Relaxed structures: amorphous Zr53Y25W22

A learned potential made each cell by melting and quenching, and DFT then relaxed it at 0 K.

A cell of the glass, with its volume free (W21Y24Zr51), relaxed in r2SCAN:
96
Lattice="13.2026 0 0 0 13.2026 0 0 0 13.2026" pbc="T T T"
Zr 12.589 1.371 0.015
Y 9.341 3.778 0.046
Zr 1.983 10.138 0.032
Zr 9.389 0.352 0.33
Y 5.692 3.322 0.271
Zr 2.842 1.515 0.355
Y 1.455 7.085 0.48
Y 10.247 7.198 0.59
Zr 9.513 10.498 0.733
W 7.401 5.864 0.871
Zr 12.491 9.695 1.362
Zr 4.698 9.802 1.514
Zr 6.339 0.123 1.636
Y 2.839 4.296 1.649
W 0.657 12.418 1.619
Y 12.576 4.173 1.692
W 11.354 12.297 1.887
W 3.183 12.481 2.08
W 7.13 10.815 2.24
Zr 7.461 8.167 2.42
Y 10.596 1.883 2.912
Zr 1.007 1.498 3.041
Y 7.413 2.869 2.99
Zr 5.572 5.781 3.01
Zr 4.291 1.765 3.143
Zr 8.883 5.535 3.061
Zr 1.853 10.126 3.095
Y 12.389 6.963 3.266
Zr 8.863 12.412 3.549
Zr 10.495 9.739 3.601
Y 2.692 7.112 3.778
W 5.1 8.808 4.085
Zr 5.101 11.689 4.273
W 2.311 12.643 4.495
Zr 12.391 12.422 4.584
Y 1.469 4.025 4.745
Zr 10.953 4.376 5.01
Zr 7.676 9.85 5.001
W 12.361 2.171 5.221
Zr 6.548 0.996 5.371
Zr 13.159 8.987 5.424
Zr 4.631 4.123 5.481
W 3.669 1.489 5.642
Y 9.8 7.358 5.573
Zr 6.185 6.931 5.755
Zr 2.853 9.928 5.759
Zr 9.858 1.265 5.948
Y 7.898 4.122 6.072
Zr 10.133 11.206 6.317
Zr 1.144 0.972 6.646
Zr 13.119 6.126 6.606
W 6.97 11.856 6.657
Zr 3.2 6.971 7.131
Zr 5.468 9.624 7.116
Zr 3.989 12.595 7.293
Zr 0.585 11.349 7.411
W 11.716 0.125 7.481
Zr 11.976 3.022 7.833
W 5.568 5.172 7.845
W 10.615 5.375 7.937
Zr 5.491 2.227 7.983
Y 2.442 3.738 8.022
W 0.95 8.449 8.146
Zr 8.113 6.537 8.259
Y 11.317 8.346 8.359
Y 8.296 0.132 8.493
W 3.13 9.594 8.564
Y 8.206 9.791 8.761
Y 8.534 3.463 9.242
Zr 11.112 11.368 9.329
Zr 5.389 7.447 9.42
Zr 13.023 5.621 9.513
Zr 5.674 11.626 9.795
Y 0.363 0.719 9.877
W 2.795 11.84 9.984
Zr 3.778 1.072 10.284
Zr 2.302 7.13 10.307
Zr 0.752 10.303 10.34
Y 4.47 4.299 10.528
Zr 10.446 0.833 10.595
Zr 10.089 6.39 10.735
Zr 11.382 3.506 10.934
Zr 4.231 9.455 11.346
W 10.344 9.503 11.284
W 8.926 11.662 11.277
Zr 7.216 5.499 11.38
Y 6.997 1.077 11.455
Y 1.4 3.736 11.644
Zr 12.646 8.183 11.578
Y 7.558 8.609 12.009
W 12.369 5.594 12.264
Zr 11.938 11.796 12.331
W 1.595 12.657 12.316
Zr 4.392 12.291 12.593
W 6.86 11.366 12.694
Y 4.773 6.799 13.117

A cell of the glass, with its volume free (W23Y26Zr55), relaxed in r2SCAN:
104
Lattice="13.5178 0 0 0 13.5178 0 0 0 13.5178" pbc="T T T"
Y 4.904 2.398 0.009
Zr 2.478 9.892 0.378
W 0.767 7.532 0.676
Zr 9.985 13.388 0.815
Y 1.439 3.712 0.921
Zr 4.49 12.423 1.034
W 12.776 12.323 1.113
W 13.227 9.765 1.231
Zr 12.316 5.268 1.319
Zr 10.008 3.198 1.372
Zr 12.661 1.543 1.522
Zr 7.234 1.087 1.682
W 3.801 7.712 1.655
Zr 9.526 6.285 1.787
Y 7.099 8.151 2.138
Y 10.26 10.22 2.359
Zr 6.987 11.533 2.372
Zr 1.834 11.901 2.533
Y 4.529 4.363 2.597
W 4.534 9.905 2.627
W 4.673 1.217 2.88
Zr 12.301 7.622 3.136
Zr 1.867 1.284 3.221
Zr 7.65 3.814 3.196
Y 1.63 5.994 3.339
Zr 1.767 8.979 3.293
Zr 13.154 3.548 3.726
W 13.031 10.402 3.775
Zr 12.296 12.929 3.756
Y 10.034 1.645 4.095
Zr 10.385 4.903 4.19
Zr 4.493 7.274 4.235
Zr 4.713 12.289 4.218
Zr 6.818 1.221 4.734
Y 8.954 12.122 4.98
Y 7.627 6.308 5.117
Y 6.724 9.709 5.112
Zr 2.306 3.442 5.248
Y 10.212 8.344 5.402
Zr 5.396 3.978 5.574
Zr 13.346 1.557 5.727
Y 1.308 12.342 5.75
Zr 4.003 1.047 5.823
Zr 12.61 5.614 5.887
W 8.249 3.517 6.043
Y 0.287 8.514 6.25
Y 3.488 9.924 6.27
Y 11.873 11.067 6.527
W 11.003 0.102 6.702
Zr 2.366 6.2 6.704
W 6.45 12.806 6.759
W 8.636 0.95 7.037
Zr 10.941 2.922 6.986
Y 5.148 7.453 7.481
W 6.212 2.079 7.625
Zr 0.649 3.82 7.758
Zr 9.901 5.754 7.805
W 6.27 10.491 7.855
Zr 2.083 1.229 8.064
Zr 3.918 3.619 8.104
Zr 6.841 5.107 8.114
Zr 8.994 11.578 8.272
Zr 11.263 8.653 8.426
Zr 4.271 12.597 8.427
Zr 13.021 0.568 8.715
Zr 8.221 8.251 8.7
W 2.255 8.045 8.754
W 8.551 3.096 8.869
Zr 13.226 6.4 8.854
Y 1.374 10.838 8.934
W 4.436 9.714 9.363
Zr 7.074 0.282 9.612
Zr 10.227 0.887 9.556
Zr 2.588 5.592 9.839
Zr 11.767 11.63 9.882
Y 11.436 3.86 10.052
W 1.703 13.433 10.418
Zr 6.041 3.549 10.458
W 8.523 5.286 10.491
W 10.758 6.932 10.497
Zr 4.034 1.319 10.646
Zr 6.948 10.616 10.55
Y 5.683 6.976 10.681
W 9.916 9.705 10.693
Y 1.076 2.831 11.024
Y 13.231 8.755 11.176
W 9.153 12.437 11.201
Zr 2.883 8.575 11.308
Zr 3.812 11.769 11.384
Zr 12.205 0.419 12.03
Y 8.704 2.271 12.038
Zr 13.319 5.746 12.03
Zr 8.512 7.818 12.085
Zr 0.635 11.602 12.145
Zr 6.566 13.151 12.494
W 10.279 5.227 12.577
Zr 11.256 10.955 12.82
W 11.81 3.116 12.852
Y 3.32 5.835 12.997
Y 5.483 9.409 13.177
Zr 8.37 10.802 13.282
Y 1.95 0.527 13.428
Y 7.117 5.19 13.467
Zr 11.278 7.881 13.47

A cell of the glass, with its volume free (W21Y24Zr51), relaxed in r2SCAN:
96
Lattice="13.172 0 0 0 13.172 0 0 0 13.172" pbc="T T T"
Zr 8.143 6.363 0.187
Y 7.165 12.606 0.269
W 11.64 2.15 0.476
Y 2.551 4.959 0.574
W 7.836 9.187 0.607
Y 10.413 4.778 0.936
W 1.137 11.53 0.876
Zr 12.916 6.959 1.149
Zr 9.965 0.12 1.576
Y 5.807 4.648 1.628
W 13.099 3.898 1.794
Y 5.379 10.353 2.042
Zr 11.838 10.482 2.018
Zr 10.049 7.918 2.134
Zr 1.899 9.064 2.18
Zr 13.105 0.477 2.298
Zr 2.338 2.386 2.367
W 6.968 7.587 2.489
Y 5.328 1.305 2.722
Y 8.173 2.944 2.813
Zr 2.873 12.214 2.764
Zr 4.305 7.19 2.95
Zr 8.682 10.556 3.135
W 1.25 5.833 3.315
W 8.681 5.838 3.391
Zr 11.043 2.423 3.543
Zr 11.475 5.55 3.963
W 13.138 7.914 3.987
W 10.839 12.365 4.01
Zr 8.267 0.24 4.318
W 0.523 3.327 4.31
Y 3.499 4.355 4.528
W 3.398 10.197 4.46
Y 0.524 10.923 4.582
Zr 6.434 5.379 4.723
Zr 10.971 9.042 4.926
Zr 5.834 9.074 5.01
Zr 5.4 12.152 5.14
Y 2.855 0.994 5.215
Zr 12.863 0.735 5.286
Zr 2.609 7.681 5.284
Zr 8.383 7.672 5.554
Zr 6.264 2.387 5.774
Zr 8.965 4.018 5.798
Zr 8.125 10.808 6.14
Zr 0.618 5.692 6.215
Zr 10.242 1.274 6.346
W 11.746 3.633 6.287
Zr 10.817 6.28 6.943
Zr 5.017 6.898 7.004
Zr 0.23 8.82 7.093
Y 11.066 11.516 7.066
Zr 1.036 2.624 7.179
Zr 3.676 9.771 7.281
Zr 7.761 0.372 7.747
Y 3.677 4.177 7.768
W 5.906 11.359 7.759
Y 1.756 12.208 7.801
Zr 4.8 0.937 7.883
W 6.712 8.816 7.877
Zr 7.694 5.979 8.214
Y 9.743 8.774 8.422
Zr 2.294 7.191 8.487
Y 9.612 3.17 8.903
Zr 6.445 3.276 8.902
Zr 12.561 4.575 8.917
Y 12.474 0.995 9.084
Zr 7.556 10.905 9.806
Zr 12.413 10.89 9.787
Zr 2.505 1.385 9.893
W 1.846 9.688 9.979
Zr 5.01 6.002 10.058
Y 12.376 7.559 10.067
Zr 4.762 8.973 10.051
Zr 4.236 11.838 10.167
Zr 1.782 4.304 10.42
Zr 6.53 0.617 10.468
Y 9.748 0.135 10.584
Zr 10.027 5.572 10.831
Zr 7.711 7.951 10.898
W 1.547 12.011 10.945
W 7.263 5.021 10.979
W 11.715 3.01 11.246
Y 4.793 3.14 11.732
Y 1.975 7.212 11.68
W 6.036 10.303 12.114
Y 9.884 10.425 12.196
Y 8.462 2.676 12.335
W 12.839 4.954 12.306
Zr 13.169 9.649 12.415
Zr 12.443 12.819 12.408
Zr 1.033 2.224 12.571
W 10.656 7.555 12.637
Zr 3.174 10.177 12.649
Y 3.61 0.149 12.988
Y 5.206 7.498 12.997

A cell of the glass, with its volume free (W23Y26Zr55), relaxed in r2SCAN:
104
Lattice="13.5277 0 0 0 13.5277 0 0 0 13.5277" pbc="T T T"
Y 12.861 1.286 0.225
Y 5.343 0.56 0.28
W 3.307 5.709 0.369
Zr 10.563 12.193 0.48
Y 6.526 4.439 0.594
Zr 8.308 7.341 0.658
Zr 9.701 4.52 0.776
W 2.146 13.336 0.808
Zr 4.033 10.921 1.355
Y 8.457 1.417 1.527
Zr 3.16 2.758 1.469
W 2.991 8.112 1.491
W 9.769 9.526 1.496
Y 7.402 11.458 1.552
W 13.282 12.194 1.578
Zr 11.206 7.055 1.953
Zr 5.8 8.475 2.009
Y 12.232 3.626 2.454
Y 0.263 8.931 2.572
Y 1.278 5.572 2.749
Zr 11.215 0.527 2.851
W 11.499 10.595 3.031
Zr 0.778 1.197 3.057
Y 4.563 5.82 3.139
Zr 3.948 0.158 3.246
Zr 1.8 11.656 3.358
Zr 8.476 5.81 3.465
Y 6.262 3.097 3.849
Zr 8.519 9.033 3.941
Zr 9.408 11.968 3.994
Zr 7.321 0.402 4.322
Zr 9.462 2.75 4.349
Zr 3.029 2.964 4.34
Zr 2.793 8.448 4.338
Y 5.4 10.765 4.419
W 11.348 8.374 4.512
Zr 12.734 12.493 4.885
Y 11.457 5.355 5.005
W 12.226 1.773 5.144
Zr 6.37 7.383 5.159
W 0.51 3.601 5.324
W 0.166 7.17 5.271
Zr 1.676 0.549 5.694
Zr 0.03 9.854 5.779
Zr 2.595 5.713 5.859
W 8.161 4.538 6.084
Zr 9.14 7.191 6.347
Zr 10.36 10.291 6.419
Zr 10.06 0.408 6.469
Y 4.844 0.757 6.501
Zr 7.412 12.266 6.509
W 7.603 2.144 6.729
Zr 5.467 4.545 6.723
Y 2.653 11.32 6.717
W 7.553 9.526 6.875
Y 4.372 8.511 7.039
Zr 2.601 3.015 7.334
Zr 11.98 7.714 7.404
Y 10.76 3.605 7.5
Zr 13.327 1.856 7.612
Zr 0.265 5.121 7.717
Zr 1.419 8.05 7.966
Y 12.654 12.231 8.097
Y 6.766 7.132 8.614
Zr 3.24 5.742 8.709
W 9.236 8.909 8.704
W 6.816 0.687 8.871
W 5.037 2.704 8.942
Zr 7.77 3.976 8.884
Zr 8.896 11.633 8.955
Y 5.657 11.252 9.059
Y 2.519 0.196 9.172
Zr 10.059 6.325 9.179
Zr 9.416 1.328 9.52
Y 11.974 9.504 9.944
Zr 1.796 10.27 10.046
Zr 4.139 8.228 10.173
Zr 2.334 3.237 10.275
Y 12.659 2.253 10.551
Zr 13.133 5.498 10.626
Zr 5.315 4.879 10.654
W 4.89 1.029 10.83
W 0.99 7.89 10.816
Zr 10.864 12.627 10.907
Zr 9.978 4.13 11.188
W 2.655 5.986 11.439
Zr 7.985 6.355 11.467
Zr 7.591 13.02 11.46
Zr 7.184 2.483 11.568
Y 0.316 12.675 11.645
Y 9.132 9.684 11.823
Zr 3.592 12.028 11.882
W 2.557 1.273 12.266
Zr 10.952 6.973 12.372
Y 6.046 10.046 12.394
Zr 9.973 1.408 12.468
W 3.175 8.7 12.539
W 4.109 3.39 12.608
Zr 5.374 7.03 12.769
W 12.083 4.469 12.996
Zr 1.116 3.887 13.089
Y 12.148 9.732 13.252
Zr 0.559 7.035 13.389
Zr 1.452 10.439 13.434

A cell of the glass, with its volume free (W21Y24Zr51), relaxed in r2SCAN:
96
Lattice="13.2056 0 0 0 13.2056 0 0 0 13.2056" pbc="T T T"
W 5.295 1.056 0.022
Zr 9.906 9.244 0.111
W 7.771 0.248 0.179
Zr 9.899 2.479 0.271
Zr 8.805 5.855 0.328
Zr 10.444 12.273 0.414
Y 12.931 4.248 0.521
Zr 5.76 5.693 0.701
Y 5.07 11.298 0.829
Zr 1.303 7.152 0.978
W 12.327 1.446 1.267
Zr 7.201 8.382 1.376
Y 7.115 3.058 1.585
Y 12.836 9.784 1.677
Zr 3.073 4.654 1.799
W 8.156 11.066 1.783
Zr 1.904 12.512 2.07
Zr 10.948 7.239 2.31
Y 3.985 7.889 2.282
Zr 4.145 1.822 2.413
W 10.23 4.428 2.361
Zr 6.51 0.06 2.72
Zr 9.491 0.665 2.781
W 12.272 12.681 2.802
W 2.412 10.075 2.915
W 8.072 5.732 3.039
Zr 1.391 2.45 3.07
W 10.537 10.699 3.26
Zr 0.191 5.506 3.457
Zr 6.056 10.127 3.667
Zr 11.718 2.584 3.852
W 1.142 8.149 3.961
Zr 5.615 4.413 4.095
Zr 8.803 8.551 4.205
Zr 8.588 3.165 4.457
W 8.437 11.709 4.488
Zr 5.87 7.265 4.586
W 11.82 8.499 4.622
Y 3.874 12.361 4.715
Zr 2.917 5.74 4.778
Zr 0.197 10.898 4.75
Zr 10.852 5.469 4.874
W 10.733 12.903 5.036
Zr 0.546 0.589 5.065
Zr 6.776 0.863 5.409
Y 3.524 2.525 5.905
Zr 7.939 5.696 5.958
Y 3.384 8.894 6.162
Zr 0.552 6.731 6.281
Zr 10.469 2.003 6.505
Zr 6.401 11.084 6.453
Y 10.092 10.353 6.624
Y 0.231 3.496 6.74
Zr 10.456 7.477 6.96
Zr 7.384 8.391 7.013
Zr 4.97 5.463 7.106
Zr 12.085 12.692 7.387
Zr 5.185 0.39 7.636
Y 2.109 12.431 7.635
Zr 10.226 4.55 7.703
Y 13.149 9.467 7.795
Y 7.203 3.011 7.885
Y 8.615 13.034 7.861
Zr 4.589 10.854 8.827
Zr 2.514 5.938 9.037
Zr 7.804 6.019 8.997
Zr 5.195 7.925 9.024
Y 12.531 6.427 9.163
Zr 10.581 1.973 9.455
Zr 7.584 10.127 9.492
Zr 0.173 0.561 9.822
Y 3.819 2.579 9.815
Zr 2.458 8.995 9.867
W 0.8 11.21 10.043
Y 9.993 8.154 10.11
Y 0.431 3.64 10.391
Y 10.828 11.557 10.373
Zr 5.237 5.313 10.499
Y 6.373 12.964 10.627
Y 10.2 4.598 10.981
Y 3.184 12.422 11.24
W 5.479 10.011 11.287
W 9.233 0.624 11.383
Y 7.274 2.961 11.359
W 1.097 6.692 11.526
Zr 7.113 7.765 11.629
Zr 12.964 9.208 11.581
W 11.916 1.332 11.974
W 2.716 4.892 12.059
Zr 3.985 7.499 12.14
W 7.886 10.804 12.366
Zr 0.081 12.138 12.628
Zr 11.658 6.865 12.673
W 4.555 3.361 12.792
Y 1.95 1.791 12.993
Zr 2.311 9.881 13.13

A cell of the glass, with its volume free (W23Y26Zr55), relaxed in r2SCAN:
104
Lattice="13.5226 0 0 0 13.5226 0 0 0 13.5226" pbc="T T T"
Zr 9.447 9.339 0.113
W 0.992 8.153 0.406
Zr 10.447 12.152 0.442
Zr 12.06 6.586 0.484
W 4.894 4.33 0.755
Y 7.594 0.851 0.916
W 2.357 3.465 0.939
Zr 5.617 6.987 0.866
Zr 13.028 2.967 1.133
W 7.444 3.826 1.062
Zr 12.277 9.78 1.185
W 10.54 1.444 1.262
Zr 7.438 11.483 1.544
Zr 2.17 0.865 1.784
W 1.07 5.5 1.947
Zr 12.763 13.456 1.89
Zr 10.135 4.355 1.978
W 5.154 9.939 2.055
Y 2.001 10.831 2.15
Zr 3.109 7.817 2.315
Zr 7.565 8.477 2.371
Zr 10.536 7.387 2.747
Zr 4.654 12.692 2.815
Y 5.138 2.3 2.872
Zr 0.2 8.008 3.014
W 9.718 10.17 3.008
Zr 7.191 5.382 3.129
W 12.556 5.329 3.443
Zr 9.669 12.991 3.42
Zr 1.252 3.204 3.821
Y 3.94 5.042 3.796
Zr 12.253 10.996 3.888
Y 8.259 2.508 3.998
Y 11.62 2.109 4.159
W 7.376 10.867 4.177
W 6.708 13.381 4.178
Y 5.287 8.368 4.69
Y 0.835 13.126 4.774
Zr 10.301 5.099 5.067
Zr 1.311 6.193 5.121
Y 8.425 8.024 5.324
Y 3.425 0.983 5.448
Y 2.063 9.588 5.35
Zr 4.825 11.612 5.507
W 10.033 10.776 5.624
Y 11.915 8.072 5.692
W 11.409 12.978 5.944
Zr 7.217 5.144 6.444
Y 5.88 2.45 6.53
Y 8.498 13.456 6.504
Zr 2.556 3.993 6.769
Zr 3.961 6.548 6.912
Zr 12.874 10.941 6.862
Y 13.256 1.769 6.965
Zr 7.338 10.516 7.094
Zr 9.83 3.229 7.247
Y 12.668 5.046 7.322
W 9.827 9.269 7.649
Zr 9.631 6.409 7.748
Zr 4.342 9.622 7.68
Zr 2.54 12.044 7.663
Zr 1.382 7.91 8.018
Zr 5.432 12.887 8.23
Y 6.607 7.591 8.393
W 10.57 11.505 8.51
Zr 10.779 0.688 8.828
Y 2.191 1.648 8.905
Zr 4.837 4.61 8.996
Zr 7.881 1.863 9.091
Y 12.271 9.153 9.333
Zr 1.354 5.21 9.518
Zr 8.122 12.113 9.557
Y 13.445 12.626 9.617
Y 7.87 5.038 9.84
Zr 5.081 1.861 9.912
Zr 2.423 10.08 10.018
W 10.113 3.159 10.051
Zr 3.571 7.168 10.079
Zr 12.822 2.837 10.225
Y 8.831 8.984 10.511
Y 11.405 6.05 10.592
Zr 5.603 10.427 10.585
Zr 3.426 12.846 10.723
W 10.741 11.402 11.244
Zr 0.735 7.821 11.277
W 6.364 0.009 11.394
Zr 3.089 3.626 11.451
Zr 9.358 0.543 11.648
W 5.779 7.619 11.567
W 5.503 5.065 11.882
Zr 7.251 2.874 11.99
W 11.721 9.017 12.155
W 7.939 11.606 12.267
Zr 12.206 0.566 12.391
Zr 1.421 1.348 12.409
Zr 0.385 4.852 12.42
Y 0.524 11.262 12.563
Zr 10.384 3.407 12.731
Zr 3.558 9.131 12.958
Zr 2.982 6.168 13.105
Y 8.476 6.266 13.078
W 6.608 9.447 13.13
Zr 4.566 1.664 13.176
Y 4.617 12.046 13.411
